Relaxed structures: Fm-3m Rh(110) on Pm-3m TbMg(110)

2 cells of Rh(110) on 1 of TbMg(110), with [001] along [001]; the film is strained by −0.2% and −0.2% in the plane and +0.3% along its normal. The learned potential PET-MAD placed the film on the substrate, for up to three pairs of terminations. DFT then relaxed up to 6 Å on each side of the interface, with the rest of the substrate held and the rest of the film rigid, and the same atoms of each slab alone.

The interface (5 Mg, 18 Rh and 5 Tb atoms), relaxed in r2SCAN+rVV10:
28
Lattice="3.7885 0 0 0 5.3577 0 0 0 38.4" pbc="T T F"
Mg 1.893 2.669 7.469
Tb 3.788 5.347 7.627
Tb 3.784 2.677 10.143
Mg 1.894 0 10.229
Tb 0 0 12.863
Mg 1.894 2.679 12.863
Tb 3.787 2.674 15.413
Mg 1.892 5.352 15.738
Mg 1.888 2.734 18.126
Tb 3.777 0.055 18.749
Rh 1.879 1.403 20.39
Rh 1.879 4.069 20.39
Rh 3.773 0.058 21.683
Rh 3.774 2.737 21.699
Rh 1.879 1.395 23.056
Rh 1.879 4.077 23.056
Rh 3.774 0.057 24.398
Rh 3.774 2.736 24.387
Rh 1.879 1.396 25.74
Rh 1.879 4.075 25.74
Rh 3.773 0.057 27.034
Rh 3.773 2.735 27.034
Rh 1.882 1.397 28.406
Rh 1.882 4.075 28.406
Rh 3.776 0.054 29.767
Rh 3.776 2.733 29.767
Rh 1.883 1.392 30.973
Rh 1.883 4.071 30.973

The slab of Pm-3m TbMg(110) alone (5 Mg and 5 Tb atoms), relaxed in r2SCAN+rVV10:
10
Lattice="3.7885 0 0 0 5.3577 0 0 0 24" pbc="T T F"
Mg 1.893 2.669 6.614
Tb 3.788 5.347 6.771
Tb 3.784 2.677 9.287
Mg 1.894 0 9.374
Tb 0 0 12.008
Mg 1.894 2.679 12.008
Mg 1.894 0.003 14.607
Tb 3.788 2.681 14.811
Tb 0 0.003 17.18
Mg 1.894 2.681 17.528

The strained slab of Fm-3m Rh(110) alone (18 Rh atoms), relaxed in r2SCAN+rVV10:
18
Lattice="3.7885 0 0 0 5.3577 0 0 0 24" pbc="T T F"
Rh 1.875 1.396 6.756
Rh 1.875 4.075 6.756
Rh 3.769 0.057 7.974
Rh 3.769 2.736 7.974
Rh 1.875 1.397 9.325
Rh 1.875 4.076 9.325
Rh 3.769 0.057 10.682
Rh 3.769 2.736 10.682
Rh 1.874 1.397 12.011
Rh 1.874 4.076 12.011
Rh 3.769 0.057 13.305
Rh 3.769 2.736 13.305
Rh 1.877 1.397 14.678
Rh 1.877 4.076 14.678
Rh 3.772 0.055 16.038
Rh 3.772 2.734 16.038
Rh 1.878 1.393 17.244
Rh 1.878 4.072 17.244
